Relaxed structures from a DFT study of HBr adsorbed on bare α-Al2O3(0001)

They can include metastable forms and reference structures, such as a clean host or a free molecule. Learned potentials proposed many of the starting structures, and made any amorphous part.

A slab (Al56BrHO84), relaxed in r2SCAN+rVV10 with the first 35 atoms held:
142
Lattice="12.5758 0 0 -6.2879 10.891 0 0 0 24" pbc="T T F"
Al 0.001 0 5
Al 8.085 1.556 5
Al 3.594 3.112 5
Al -0.897 4.668 5
Al 7.187 6.224 5
Al 2.696 7.78 5
Al -1.796 9.335 5
O 11.002 0.59 5.137
O 1.299 1.069 5.137
O 3.871 1.453 5.137
O 6.511 2.146 5.137
O 9.383 2.625 5.137
O -0.621 3.009 5.137
O 2.019 3.702 5.137
O 4.892 4.181 5.137
O 7.464 4.565 5.137
O -2.472 5.258 5.137
O 0.401 5.737 5.137
O 2.972 6.121 5.137
O 5.612 6.814 5.137
O -4.091 7.293 5.137
O -1.519 7.677 5.137
O 1.121 8.369 5.137
O 3.994 8.848 5.137
O 6.565 9.233 5.137
O -3.37 9.925 5.137
O -0.498 10.404 5.137
O 2.074 10.789 5.137
Al 5.391 1.038 6.002
Al 0.899 2.594 6.002
Al 8.984 4.149 6.002
Al 4.492 5.705 6.002
Al 0.001 7.261 6.002
Al -4.49 8.817 6.002
Al 3.594 10.373 6.002
Al 2.692 0.514 6.284
Al 10.783 2.074 6.288
Al 6.295 3.626 6.282
Al 1.788 5.186 6.279
Al -2.692 6.742 6.285
Al 5.396 8.305 6.285
Al 0.898 9.858 6.284
O 4.28 0.07 7.282
O 6.789 0.573 7.284
O 9.593 0.935 7.282
O -0.216 1.615 7.277
O 2.294 2.108 7.269
O 5.099 2.517 7.3
O 7.868 3.176 7.281
O 10.381 3.674 7.274
O 0.618 4.048 7.276
O 3.391 4.724 7.279
O 5.893 5.23 7.294
O 8.701 5.599 7.277
O -1.106 6.288 7.274
O 1.425 6.785 7.295
O 4.195 7.153 7.287
O 6.958 7.82 7.3
O -3.092 8.337 7.283
O -0.282 8.714 7.283
O 2.476 9.408 7.276
O 4.994 9.892 7.278
O -4.781 10.254 7.274
Al 8.091 1.565 8.184
Al 3.555 3.086 8.155
Al -0.901 4.662 8.172
Al 7.219 6.203 8.196
Al 2.695 7.822 8.184
Al -1.801 9.34 8.178
Al -6.284 10.888 8.182
Al 4.489 5.704 8.482
Al 5.404 1.043 8.596
Al 0.884 2.581 8.624
Al 8.999 4.141 8.599
Al -0.001 7.268 8.582
Al -4.496 8.816 8.599
Al 3.601 10.389 8.596
O 1.123 0.946 9.442
O -0.63 3.231 9.444
O 2.232 3.605 9.44
O 0.218 5.645 9.447
O 8.367 0.107 9.479
O 11.182 0.48 9.475
O 3.889 1.686 9.459
O 6.686 2.052 9.491
O 9.205 2.525 9.484
O 7.488 4.773 9.477
O -2.288 5.149 9.475
O 5.707 6.656 9.55
O 8.288 7.183 9.484
O -1.507 7.885 9.472
O 1.316 8.237 9.485
O 3.801 8.756 9.466
O 6.568 9.431 9.481
O -3.192 9.816 9.477
O -0.674 10.309 9.476
O 4.691 4.21 9.619
O 3.052 6.258 9.552
Al 1.725 5.16 10.404
Al 2.669 0.531 10.494
Al 10.819 2.075 10.495
Al 6.33 3.628 10.544
Al -2.667 6.729 10.478
Al 5.395 8.343 10.52
Al 0.906 9.859 10.483
Al 3.571 3.039 10.75
Al 0.016 0.042 10.771
Al 8.104 1.554 10.764
Al -0.868 4.629 10.769
Al 7.238 6.216 10.813
Al 2.707 7.792 10.799
Al -1.792 9.339 10.754
Al 4.585 5.748 11.048
O 6.968 0.451 11.629
O 9.617 1.14 11.631
O -0.357 1.565 11.589
O 2.419 2.02 11.581
O 5.102 2.682 11.627
O -2 3.555 11.636
O 0.678 4.194 11.553
O 3.246 4.666 11.649
O 6.086 5.117 11.612
O 8.751 5.795 11.648
O -1.266 6.176 11.612
O 1.582 6.641 11.611
O 4.235 7.349 11.586
O 6.814 7.76 11.62
O -2.904 8.222 11.62
O -0.265 8.908 11.617
O 2.306 9.317 11.641
O 5.178 9.81 11.638
O -4.761 10.473 11.628
O -2.191 10.866 11.615
O 7.714 3.07 11.655
Al 5.395 1.032 11.83
Al 9.011 4.138 11.843
Al 0.015 7.251 11.805
Al -4.471 8.825 11.817
Al 3.606 10.383 11.84
Al 0.892 2.586 12.24
H 2.905 4.706 12.552
Br 1.062 2.8 14.523

A slab (Al56BrHO84), relaxed in r2SCAN+rVV10 with the first 35 atoms held:
142
Lattice="12.5758 0 0 -6.2879 10.891 0 0 0 24" pbc="T T F"
Al 0.001 0 5
Al 8.085 1.556 5
Al 3.594 3.112 5
Al -0.897 4.668 5
Al 7.187 6.224 5
Al 2.696 7.78 5
Al -1.796 9.335 5
O 11.002 0.59 5.137
O 1.299 1.069 5.137
O 3.871 1.453 5.137
O 6.511 2.146 5.137
O 9.383 2.625 5.137
O -0.621 3.009 5.137
O 2.019 3.702 5.137
O 4.892 4.181 5.137
O 7.464 4.565 5.137
O -2.472 5.258 5.137
O 0.401 5.737 5.137
O 2.972 6.121 5.137
O 5.612 6.814 5.137
O -4.091 7.293 5.137
O -1.519 7.677 5.137
O 1.121 8.369 5.137
O 3.994 8.848 5.137
O 6.565 9.233 5.137
O -3.37 9.925 5.137
O -0.498 10.404 5.137
O 2.074 10.789 5.137
Al 5.391 1.038 6.002
Al 0.899 2.594 6.002
Al 8.984 4.149 6.002
Al 4.492 5.705 6.002
Al 0.001 7.261 6.002
Al -4.49 8.817 6.002
Al 3.594 10.373 6.002
Al 2.7 0.527 6.279
Al 10.778 2.081 6.284
Al 6.288 3.63 6.286
Al 1.796 5.185 6.289
Al -2.691 6.735 6.286
Al 5.383 8.296 6.283
Al 0.903 9.852 6.284
O 4.266 0.042 7.295
O 6.791 0.556 7.283
O 9.599 0.928 7.281
O -0.219 1.629 7.269
O 2.299 2.11 7.276
O 5.101 2.482 7.274
O 7.868 3.178 7.283
O 10.373 3.683 7.274
O 0.61 4.048 7.277
O 3.382 4.733 7.274
O 5.889 5.225 7.277
O 8.684 5.624 7.3
O -1.115 6.289 7.278
O 1.404 6.785 7.282
O 4.207 7.158 7.28
O 6.974 7.842 7.294
O -3.088 8.35 7.287
O -0.276 8.712 7.277
O 2.493 9.394 7.284
O 5.021 9.886 7.3
O -4.79 10.261 7.279
Al -0.001 0.047 8.155
Al 8.092 1.558 8.179
Al 3.591 3.118 8.173
Al -0.902 4.667 8.182
Al 7.154 6.207 8.196
Al 2.7 7.771 8.184
Al -1.759 9.315 8.185
Al -4.49 8.82 8.482
Al 5.397 1.036 8.583
Al 0.897 2.613 8.625
Al 8.985 4.154 8.6
Al 4.478 5.696 8.6
Al 0.012 7.247 8.597
Al 3.592 10.358 8.597
O 1.109 0.933 9.441
O 3.882 1.657 9.447
O -0.64 3.223 9.443
O 2.215 3.599 9.444
O 8.367 0.098 9.476
O 11.195 0.458 9.459
O 6.684 2.031 9.473
O 9.2 2.525 9.477
O 4.706 4.076 9.475
O 7.467 4.791 9.484
O -2.301 5.156 9.481
O 0.216 5.635 9.475
O 2.974 6.326 9.484
O 5.78 6.688 9.477
O 8.302 7.289 9.549
O -1.503 7.89 9.466
O 1.3 8.261 9.479
O 3.825 8.743 9.492
O -0.71 10.301 9.485
O 6.691 9.393 9.62
O -3.292 9.788 9.552
Al 2.709 0.595 10.406
Al 10.804 2.092 10.495
Al 6.264 3.614 10.479
Al 1.778 5.153 10.496
Al -2.657 6.716 10.521
Al 5.368 8.264 10.545
Al 0.9 9.846 10.484
Al 12.525 0.056 10.75
Al 8.086 1.551 10.755
Al 3.546 3.106 10.77
Al -0.869 4.634 10.772
Al 7.155 6.183 10.813
Al 2.684 7.765 10.764
Al -1.791 9.319 10.8
Al -4.5 8.715 11.049
O 6.95 0.444 11.617
O 9.609 1.133 11.616
O -0.357 1.564 11.582
O 2.396 1.984 11.554
O 5.084 2.677 11.612
O 7.675 3.072 11.621
O -2.023 3.555 11.628
O 0.637 4.196 11.589
O 3.182 4.625 11.636
O 6.034 5.084 11.648
O 8.704 5.778 11.62
O -1.278 6.17 11.638
O 1.569 6.661 11.632
O 6.779 7.73 11.612
O -2.938 8.218 11.586
O -0.269 8.904 11.642
O 2.298 9.3 11.63
O 5.163 9.8 11.628
O -4.767 10.416 11.65
O -2.224 10.869 11.611
O 4.192 7.344 11.656
Al 5.375 1.03 11.808
Al 8.981 4.128 11.819
Al 4.469 5.687 11.845
Al 0.004 7.245 11.842
Al 3.587 10.371 11.831
Al 0.896 2.605 12.241
H -4.566 10.692 12.554
Br 0.996 2.36 14.525

A slab (Al56BrHO84), relaxed in r2SCAN+rVV10 with the first 35 atoms held:
142
Lattice="12.5758 0 0 -6.2879 10.891 0 0 0 24" pbc="T T F"
Al 0.001 0 5
Al 8.085 1.556 5
Al 3.594 3.112 5
Al -0.897 4.668 5
Al 7.187 6.224 5
Al 2.696 7.78 5
Al -1.796 9.335 5
O 11.002 0.59 5.137
O 1.299 1.069 5.137
O 3.871 1.453 5.137
O 6.511 2.146 5.137
O 9.383 2.625 5.137
O -0.621 3.009 5.137
O 2.019 3.702 5.137
O 4.892 4.181 5.137
O 7.464 4.565 5.137
O -2.472 5.258 5.137
O 0.401 5.737 5.137
O 2.972 6.121 5.137
O 5.612 6.814 5.137
O -4.091 7.293 5.137
O -1.519 7.677 5.137
O 1.121 8.369 5.137
O 3.994 8.848 5.137
O 6.565 9.233 5.137
O -3.37 9.925 5.137
O -0.498 10.404 5.137
O 2.074 10.789 5.137
Al 5.391 1.038 6.002
Al 0.899 2.594 6.002
Al 8.984 4.149 6.002
Al 4.492 5.705 6.002
Al 0.001 7.261 6.002
Al -4.49 8.817 6.002
Al 3.594 10.373 6.002
Al 2.694 0.525 6.284
Al 10.779 2.073 6.285
Al 6.287 3.629 6.289
Al 1.801 5.179 6.286
Al -2.701 6.74 6.283
Al 5.394 8.297 6.284
Al 0.904 9.863 6.279
O 4.273 0.073 7.269
O 6.791 0.554 7.276
O 9.593 0.926 7.274
O -0.216 1.622 7.283
O 2.289 2.127 7.274
O 5.101 2.492 7.277
O 7.873 3.177 7.274
O 10.381 3.669 7.277
O 0.6 4.068 7.3
O 3.376 4.733 7.279
O 5.895 5.229 7.282
O 8.699 5.602 7.281
O -1.111 6.286 7.294
O 1.404 6.794 7.287
O 4.216 7.156 7.277
O 6.984 7.838 7.284
O -3.064 8.33 7.3
O -0.298 8.705 7.279
O 2.47 9.377 7.295
O 4.994 9.891 7.283
O -4.773 10.263 7.282
Al 0.008 0.002 8.179
Al 8.082 1.562 8.173
Al 3.589 3.111 8.183
Al -0.931 4.651 8.196
Al 7.192 6.215 8.184
Al 2.733 7.758 8.185
Al -1.798 9.383 8.155
Al 0.002 7.264 8.482
Al 5.388 1.057 8.625
Al 0.901 2.598 8.6
Al 8.969 4.139 8.6
Al 4.503 5.691 8.597
Al -4.492 8.802 8.597
Al 3.601 10.371 8.583
O 8.374 0.101 9.447
O 3.852 1.667 9.443
O 6.707 2.043 9.444
O -0.687 10.268 9.441
O 11.176 0.475 9.473
O 1.115 0.969 9.477
O 9.197 2.52 9.475
O -0.617 3.234 9.484
O 2.19 3.599 9.481
O 4.707 4.079 9.476
O 7.466 4.769 9.484
O -2.304 5.132 9.477
O 2.989 6.334 9.467
O 5.792 6.704 9.479
O 8.316 7.187 9.492
O 3.782 8.745 9.485
O 6.571 9.433 9.476
O -3.178 9.793 9.459
O 0.217 5.733 9.55
O -1.393 7.836 9.62
O 1.2 8.232 9.552
Al 0.913 9.93 10.405
Al 2.72 0.536 10.495
Al 10.755 2.058 10.479
Al 6.27 3.596 10.496
Al 1.834 5.159 10.521
Al -2.716 6.707 10.546
Al 5.392 8.29 10.484
Al 8.038 1.55 10.769
Al 3.623 3.078 10.773
Al -0.929 4.627 10.814
Al 7.175 6.208 10.764
Al 2.701 7.763 10.8
Al -1.847 9.391 10.75
Al -6.286 10.886 10.755
Al -0.009 7.158 11.049
O 4.135 0.008 11.582
O 6.888 0.428 11.553
O 9.576 1.121 11.612
O -0.409 1.516 11.621
O 2.469 1.999 11.629
O 5.129 2.639 11.591
O 7.673 3.068 11.637
O 10.525 3.527 11.648
O 0.62 4.222 11.621
O 3.213 4.614 11.639
O 6.061 5.105 11.632
O -1.305 6.174 11.613
O 1.553 6.662 11.587
O 4.222 7.348 11.642
O 6.789 7.744 11.63
O -2.922 8.244 11.628
O -0.275 8.86 11.65
O 2.267 9.313 11.611
O 5.154 9.779 11.618
O -4.763 10.467 11.616
O 8.684 5.788 11.656
Al 0.897 2.572 11.819
Al 8.96 4.131 11.845
Al 4.496 5.689 11.841
Al -4.497 8.815 11.832
Al 3.579 10.364 11.807
Al 5.388 1.047 12.241
H -0.072 9.134 12.554
Br 5.489 0.79 14.525

A slab (Al56BrHO84), relaxed in r2SCAN+rVV10 with the first 35 atoms held:
142
Lattice="12.5758 0 0 -6.2879 10.891 0 0 0 24" pbc="T T F"
Al 0.001 0 5
Al 8.085 1.556 5
Al 3.594 3.112 5
Al -0.897 4.668 5
Al 7.187 6.224 5
Al 2.696 7.78 5
Al -1.796 9.335 5
O 11.002 0.59 5.137
O 1.299 1.069 5.137
O 3.871 1.453 5.137
O 6.511 2.146 5.137
O 9.383 2.625 5.137
O -0.621 3.009 5.137
O 2.019 3.702 5.137
O 4.892 4.181 5.137
O 7.464 4.565 5.137
O -2.472 5.258 5.137
O 0.401 5.737 5.137
O 2.972 6.121 5.137
O 5.612 6.814 5.137
O -4.091 7.293 5.137
O -1.519 7.677 5.137
O 1.121 8.369 5.137
O 3.994 8.848 5.137
O 6.565 9.233 5.137
O -3.37 9.925 5.137
O -0.498 10.404 5.137
O 2.074 10.789 5.137
Al 5.391 1.038 6.002
Al 0.899 2.594 6.002
Al 8.984 4.149 6.002
Al 4.492 5.705 6.002
Al 0.001 7.261 6.002
Al -4.49 8.817 6.002
Al 3.594 10.373 6.002
Al 2.692 0.52 6.281
Al 10.782 2.075 6.285
Al 6.291 3.633 6.284
Al 1.795 5.188 6.285
Al -2.694 6.74 6.283
Al 5.39 8.299 6.283
Al 0.902 9.853 6.284
O 4.279 0.062 7.288
O 6.791 0.564 7.287
O 9.597 0.934 7.279
O -0.211 1.619 7.278
O 2.306 2.117 7.28
O 5.099 2.487 7.286
O 7.862 3.169 7.289
O 10.377 3.676 7.274
O 0.618 4.048 7.283
O 3.376 4.735 7.28
O 5.891 5.227 7.281
O 8.691 5.6 7.28
O -1.112 6.289 7.281
O 1.403 6.79 7.281
O 4.204 7.157 7.282
O 6.971 7.838 7.28
O -3.089 8.335 7.277
O -0.285 8.72 7.287
O 2.482 9.399 7.28
O 4.998 9.895 7.279
O -4.776 10.264 7.276
Al 0.004 0.001 8.171
Al 8.097 1.551 8.181
Al 3.585 3.124 8.161
Al -0.901 4.667 8.173
Al 7.184 6.218 8.178
Al 2.697 7.783 8.179
Al -1.798 9.323 8.174
Al 5.391 1.04 8.559
Al 0.888 2.603 8.614
Al 8.984 4.152 8.589
Al 4.49 5.715 8.59
Al 0.007 7.259 8.591
Al -4.501 8.801 8.576
Al 3.605 10.375 8.588
O -0.635 3.235 9.441
O 8.381 0.109 9.471
O 11.19 0.484 9.468
O 1.134 0.967 9.451
O 3.871 1.655 9.496
O 6.654 2.021 9.512
O 9.194 2.53 9.478
O 2.212 3.57 9.493
O 4.708 4.087 9.469
O 7.469 4.772 9.479
O -2.303 5.154 9.475
O 0.221 5.645 9.474
O 2.98 6.326 9.484
O 5.789 6.705 9.479
O 8.302 7.196 9.478
O -1.504 7.896 9.479
O 1.299 8.264 9.481
O 3.816 8.754 9.477
O 6.587 9.444 9.478
O -3.191 9.798 9.452
O -0.683 10.341 9.511
Al 2.679 0.471 10.362
Al 10.813 2.088 10.473
Al 6.289 3.644 10.486
Al 1.78 5.172 10.498
Al -2.691 6.741 10.477
Al 5.397 8.313 10.476
Al 0.926 9.851 10.486
Al 3.593 3.155 10.726
Al -0.883 4.661 10.749
Al 0.011 0.044 10.761
Al 8.117 1.559 10.767
Al 7.187 6.23 10.76
Al 2.702 7.774 10.76
Al -1.794 9.337 10.77
Al 5.427 1.037 11.54
O 4.065 0.017 11.592
O 7 0.441 11.622
O 9.633 1.143 11.622
O -0.36 1.574 11.575
O 5.08 2.694 11.616
O 7.689 3.086 11.622
O -2.014 3.568 11.624
O 0.626 4.222 11.591
O 3.198 4.643 11.632
O 6.061 5.122 11.626
O 8.706 5.811 11.626
O -1.293 6.196 11.614
O 1.575 6.675 11.63
O 4.224 7.372 11.629
O 6.79 7.756 11.626
O -2.923 8.241 11.623
O -0.274 8.924 11.629
O 2.319 9.305 11.625
O 5.19 9.802 11.622
O -4.742 10.497 11.601
O 2.411 2.039 11.708
Al 8.989 4.154 11.793
Al 4.491 5.716 11.806
Al 0.002 7.262 11.799
Al -4.497 8.832 11.782
Al 3.613 10.378 11.804
Al 0.749 2.665 12.309
H 2.831 1.61 12.47
Br 0.977 2.52 14.576

A slab (Al56BrHO84), relaxed in r2SCAN+rVV10 with the first 35 atoms held:
142
Lattice="12.5758 0 0 -6.2879 10.891 0 0 0 24" pbc="T T F"
Al 0.001 0 5
Al 8.085 1.556 5
Al 3.594 3.112 5
Al -0.897 4.668 5
Al 7.187 6.224 5
Al 2.696 7.78 5
Al -1.796 9.335 5
O 11.002 0.59 5.137
O 1.299 1.069 5.137
O 3.871 1.453 5.137
O 6.511 2.146 5.137
O 9.383 2.625 5.137
O -0.621 3.009 5.137
O 2.019 3.702 5.137
O 4.892 4.181 5.137
O 7.464 4.565 5.137
O -2.472 5.258 5.137
O 0.401 5.737 5.137
O 2.972 6.121 5.137
O 5.612 6.814 5.137
O -4.091 7.293 5.137
O -1.519 7.677 5.137
O 1.121 8.369 5.137
O 3.994 8.848 5.137
O 6.565 9.233 5.137
O -3.37 9.925 5.137
O -0.498 10.404 5.137
O 2.074 10.789 5.137
Al 5.391 1.038 6.002
Al 0.899 2.594 6.002
Al 8.984 4.149 6.002
Al 4.492 5.705 6.002
Al 0.001 7.261 6.002
Al -4.49 8.817 6.002
Al 3.594 10.373 6.002
Al 2.695 0.522 6.289
Al 10.785 2.066 6.279
Al 6.281 3.632 6.286
Al 1.804 5.186 6.284
Al -2.693 6.75 6.283
Al 5.39 8.3 6.286
Al 0.896 9.851 6.284
O 4.277 0.061 7.282
O 6.786 0.552 7.277
O 9.582 0.953 7.295
O -0.22 1.623 7.276
O 2.304 2.117 7.277
O 5.107 2.49 7.278
O 7.878 3.168 7.287
O 10.384 3.686 7.279
O 0.623 4.044 7.269
O 3.393 4.735 7.274
O 5.919 5.228 7.3
O 8.695 5.6 7.294
O -1.134 6.269 7.3
O 1.394 6.783 7.282
O 4.209 7.157 7.283
O 6.971 7.847 7.277
O -3.09 8.337 7.281
O -0.296 8.704 7.284
O 2.477 9.401 7.283
O 4.99 9.901 7.274
O -4.777 10.265 7.274
Al 0.008 0 8.173
Al 8.049 1.535 8.185
Al 3.596 3.117 8.182
Al -0.855 4.646 8.156
Al 7.189 6.262 8.196
Al 2.694 7.773 8.179
Al -1.806 9.336 8.184
Al 8.986 4.147 8.482
Al 5.373 1.036 8.597
Al 0.918 2.586 8.625
Al 4.496 5.701 8.6
Al -0.011 7.27 8.597
Al -4.491 8.835 8.6
Al 3.589 10.367 8.583
O 11.173 0.477 9.447
O 1.112 0.951 9.444
O -0.644 3.242 9.44
O 2.214 3.611 9.443
O 8.379 0.133 9.485
O 3.876 1.665 9.475
O 6.687 2.026 9.466
O 4.719 4.084 9.481
O 7.552 4.726 9.55
O 0.19 5.636 9.459
O 2.978 6.33 9.477
O 5.806 6.698 9.484
O 8.293 7.21 9.477
O -1.526 7.876 9.492
O 1.292 8.265 9.476
O 3.807 8.755 9.473
O 6.568 9.446 9.475
O -3.194 9.821 9.484
O -0.681 10.304 9.479
O 9.225 2.624 9.55
O -2.397 5.068 9.621
Al 10.839 2.024 10.404
Al 2.676 0.552 10.496
Al 6.247 3.612 10.521
Al 1.801 5.157 10.495
Al -2.713 6.78 10.546
Al 5.388 8.329 10.479
Al 0.892 9.857 10.484
Al 0.02 0.045 10.77
Al 8.069 1.56 10.8
Al 3.551 3.104 10.772
Al -0.823 4.684 10.751
Al 7.167 6.272 10.813
Al 2.691 7.781 10.755
Al -1.802 9.354 10.764
Al 8.9 4.211 11.05
O 6.949 0.45 11.642
O 9.628 1.16 11.611
O -0.377 1.601 11.553
O 2.418 2.019 11.589
O 5.086 2.691 11.638
O 7.689 3.105 11.586
O -2.069 3.589 11.65
O 0.636 4.196 11.582
O 3.194 4.643 11.628
O 6.043 5.133 11.62
O 8.695 5.826 11.613
O -1.279 6.189 11.628
O 1.567 6.672 11.616
O 4.214 7.377 11.621
O 6.776 7.793 11.648
O -0.28 8.92 11.63
O 2.3 9.319 11.618
O 5.167 9.819 11.612
O -4.771 10.492 11.636
O -2.201 10.871 11.632
O -2.921 8.258 11.656
Al 5.375 1.043 11.842
Al 4.475 5.718 11.82
Al 0.004 7.268 11.832
Al -4.494 8.846 11.846
Al 3.595 10.39 11.807
Al 0.911 2.59 12.241
H 10.639 3.269 12.552
Br 0.65 2.63 14.525

A slab (Al56BrHO84), relaxed in r2SCAN+rVV10 with the first 35 atoms held:
142
Lattice="12.5758 0 0 -6.2879 10.891 0 0 0 24" pbc="T T F"
Al 0.001 0 5
Al 8.085 1.556 5
Al 3.594 3.112 5
Al -0.897 4.668 5
Al 7.187 6.224 5
Al 2.696 7.78 5
Al -1.796 9.335 5
O 11.002 0.59 5.137
O 1.299 1.069 5.137
O 3.871 1.453 5.137
O 6.511 2.146 5.137
O 9.383 2.625 5.137
O -0.621 3.009 5.137
O 2.019 3.702 5.137
O 4.892 4.181 5.137
O 7.464 4.565 5.137
O -2.472 5.258 5.137
O 0.401 5.737 5.137
O 2.972 6.121 5.137
O 5.612 6.814 5.137
O -4.091 7.293 5.137
O -1.519 7.677 5.137
O 1.121 8.369 5.137
O 3.994 8.848 5.137
O 6.565 9.233 5.137
O -3.37 9.925 5.137
O -0.498 10.404 5.137
O 2.074 10.789 5.137
Al 5.391 1.038 6.002
Al 0.899 2.594 6.002
Al 8.984 4.149 6.002
Al 4.492 5.705 6.002
Al 0.001 7.261 6.002
Al -4.49 8.817 6.002
Al 3.594 10.373 6.002
Al 2.698 0.518 6.288
Al 10.786 2.07 6.282
Al 6.279 3.631 6.279
Al 1.799 5.186 6.285
Al -2.689 6.749 6.285
Al 5.39 8.303 6.284
Al 0.895 9.849 6.284
O 4.276 0.06 7.277
O 6.785 0.552 7.269
O 9.59 0.961 7.3
O -0.216 1.62 7.28
O 2.296 2.118 7.274
O 5.11 2.492 7.276
O 7.882 3.168 7.279
O 10.384 3.674 7.294
O 0.617 4.044 7.277
O 3.386 4.732 7.274
O 5.916 5.23 7.294
O 8.686 5.598 7.286
O -1.126 6.264 7.3
O 1.4 6.781 7.283
O 4.209 7.159 7.283
O 6.967 7.852 7.277
O -3.09 8.337 7.278
O -0.29 8.698 7.274
O 2.483 9.405 7.281
O 4.992 9.909 7.284
O -4.779 10.27 7.282
Al 0.006 0.009 8.184
Al 8.046 1.531 8.155
Al 3.591 3.107 8.173
Al -0.866 4.647 8.196
Al 7.187 6.266 8.185
Al 2.691 7.785 8.178
Al -1.792 9.332 8.182
Al 8.98 4.148 8.482
Al 5.375 1.026 8.624
Al 0.915 2.586 8.6
Al 4.49 5.712 8.582
Al -0.004 7.26 8.6
Al -4.483 8.833 8.596
Al 3.607 10.379 8.597
O 3.862 1.675 9.444
O 6.723 2.05 9.44
O 4.709 4.09 9.447
O -0.673 10.281 9.443
O 8.38 0.131 9.459
O 11.178 0.497 9.491
O 1.121 0.969 9.483
O -0.596 3.217 9.477
O 2.203 3.593 9.475
O -2.377 5.101 9.55
O 0.204 5.627 9.484
O 2.985 6.329 9.472
O 5.808 6.681 9.485
O 8.293 7.2 9.466
O -1.516 7.876 9.481
O 1.299 8.26 9.477
O 3.818 8.753 9.476
O 6.57 9.442 9.479
O -3.19 9.816 9.475
O 9.182 2.655 9.62
O 7.543 4.703 9.551
Al 6.216 3.605 10.405
Al 2.735 0.519 10.495
Al 10.822 2.073 10.545
Al 1.824 5.174 10.479
Al -2.689 6.788 10.521
Al 5.397 8.303 10.483
Al 0.872 9.867 10.494
Al 8.062 1.484 10.75
Al 3.623 3.074 10.769
Al -0.846 4.661 10.813
Al 7.199 6.236 10.799
Al 2.699 7.783 10.754
Al -1.781 9.377 10.771
Al -6.268 10.889 10.764
Al 9.078 4.192 11.049
O 4.134 0.01 11.589
O 6.91 0.465 11.582
O 9.593 1.127 11.627
O 2.49 1.999 11.636
O 5.169 2.639 11.553
O 7.737 3.111 11.649
O -1.998 3.561 11.613
O 0.667 4.239 11.648
O 3.226 4.62 11.612
O 6.073 5.086 11.61
O 8.726 5.793 11.586
O -1.27 6.204 11.62
O 1.587 6.667 11.62
O 4.226 7.353 11.617
O 6.797 7.761 11.641
O -2.906 8.254 11.638
O -0.27 8.918 11.628
O 2.301 9.311 11.615
O 5.171 9.787 11.629
O -4.755 10.475 11.631
O -0.37 1.514 11.655
Al 0.926 2.582 11.844
Al 4.507 5.696 11.806
Al 0.02 7.27 11.818
Al -4.478 8.828 11.84
Al 3.598 10.367 11.831
Al 5.382 1.029 12.241
H 7.396 3.15 12.552
Br 5.542 1.235 14.526

A slab (Al56BrHO84), relaxed in r2SCAN+rVV10 with the first 35 atoms held:
142
Lattice="12.5758 0 0 -6.2879 10.891 0 0 0 24" pbc="T T F"
Al 0.001 0 5
Al 8.085 1.556 5
Al 3.594 3.112 5
Al -0.897 4.668 5
Al 7.187 6.224 5
Al 2.696 7.78 5
Al -1.796 9.335 5
O 11.002 0.59 5.137
O 1.299 1.069 5.137
O 3.871 1.453 5.137
O 6.511 2.146 5.137
O 9.383 2.625 5.137
O -0.621 3.009 5.137
O 2.019 3.702 5.137
O 4.892 4.181 5.137
O 7.464 4.565 5.137
O -2.472 5.258 5.137
O 0.401 5.737 5.137
O 2.972 6.121 5.137
O 5.612 6.814 5.137
O -4.091 7.293 5.137
O -1.519 7.677 5.137
O 1.121 8.369 5.137
O 3.994 8.848 5.137
O 6.565 9.233 5.137
O -3.37 9.925 5.137
O -0.498 10.404 5.137
O 2.074 10.789 5.137
Al 5.391 1.038 6.002
Al 0.899 2.594 6.002
Al 8.984 4.149 6.002
Al 4.492 5.705 6.002
Al 0.001 7.261 6.002
Al -4.49 8.817 6.002
Al 3.594 10.373 6.002
Al 2.696 0.521 6.285
Al 10.777 2.072 6.284
Al 6.288 3.633 6.288
Al 1.802 5.179 6.279
Al -2.702 6.744 6.285
Al 5.397 8.297 6.284
Al 0.9 9.861 6.282
O 4.276 0.068 7.277
O 6.791 0.558 7.28
O 9.585 0.925 7.284
O -0.218 1.621 7.283
O 2.295 2.122 7.274
O 5.104 2.485 7.273
O 7.87 3.172 7.282
O 10.378 3.663 7.276
O 0.599 4.065 7.294
O 3.373 4.735 7.276
O 5.897 5.229 7.277
O 8.699 5.602 7.278
O -1.105 6.279 7.286
O 1.401 6.798 7.279
O 4.216 7.156 7.269
O 6.986 7.847 7.274
O -3.064 8.339 7.3
O -0.288 8.711 7.294
O 2.459 9.381 7.3
O 4.987 9.895 7.281
O -4.774 10.268 7.283
Al 8.075 1.557 8.184
Al 3.6 3.112 8.172
Al -0.934 4.646 8.185
Al 7.189 6.229 8.182
Al 2.738 7.758 8.155
Al -1.794 9.373 8.196
Al 6.287 10.884 8.178
Al 0.003 7.259 8.482
Al 5.389 1.055 8.599
Al 0.894 2.588 8.582
Al 8.966 4.147 8.596
Al 4.51 5.698 8.624
Al -4.487 8.813 8.599
Al 3.582 10.381 8.596
O 2.19 3.589 9.446
O 4.705 4.062 9.443
O 2.949 6.353 9.44
O 5.807 6.723 9.443
O 8.355 0.097 9.491
O 11.173 0.485 9.476
O 1.112 0.976 9.472
O 3.873 1.667 9.475
O 6.686 2.042 9.483
O 9.2 2.524 9.479
O -0.604 3.244 9.485
O 7.468 4.776 9.475
O -2.296 5.137 9.466
O 8.311 7.196 9.481
O 3.783 8.748 9.459
O 6.571 9.441 9.476
O -3.177 9.809 9.484
O -0.69 10.322 9.477
O 0.242 5.736 9.551
O -1.431 7.838 9.55
O 1.195 8.18 9.62
Al 1.856 5.136 10.404
Al 2.693 0.549 10.478
Al 10.773 2.078 10.483
Al 6.269 3.664 10.495
Al -2.735 6.724 10.521
Al 5.393 8.269 10.494
Al 0.88 9.891 10.545
Al 2.769 7.796 10.749
Al 12.572 0.002 10.754
Al 8.078 1.574 10.763
Al 3.613 3.156 10.768
Al -0.914 4.672 10.799
Al 7.143 6.216 10.771
Al -1.815 9.383 10.812
Al -0.083 7.321 11.05
O 4.081 0.013 11.648
O 9.601 1.141 11.629
O -0.395 1.539 11.617
O 2.472 2.039 11.611
O 5.109 2.713 11.636
O 7.679 3.091 11.631
O -2.034 3.562 11.641
O 0.645 4.272 11.61
O 3.216 4.712 11.551
O 6.01 5.131 11.591
O 8.678 5.803 11.638
O -1.294 6.216 11.586
O 1.524 6.701 11.649
O 4.229 7.307 11.58
O 6.786 7.755 11.627
O -2.94 8.244 11.62
O -0.287 8.936 11.613
O 2.313 9.3 11.627
O 5.16 9.783 11.615
O -4.769 10.488 11.62
O 6.96 0.478 11.655
Al 5.386 1.067 11.843
Al 0.9 2.61 11.807
Al 8.969 4.154 11.839
Al -4.508 8.829 11.817
Al 3.596 10.379 11.83
Al 4.502 5.702 12.24
H 1.663 6.388 12.553
Br 4.209 5.75 14.522
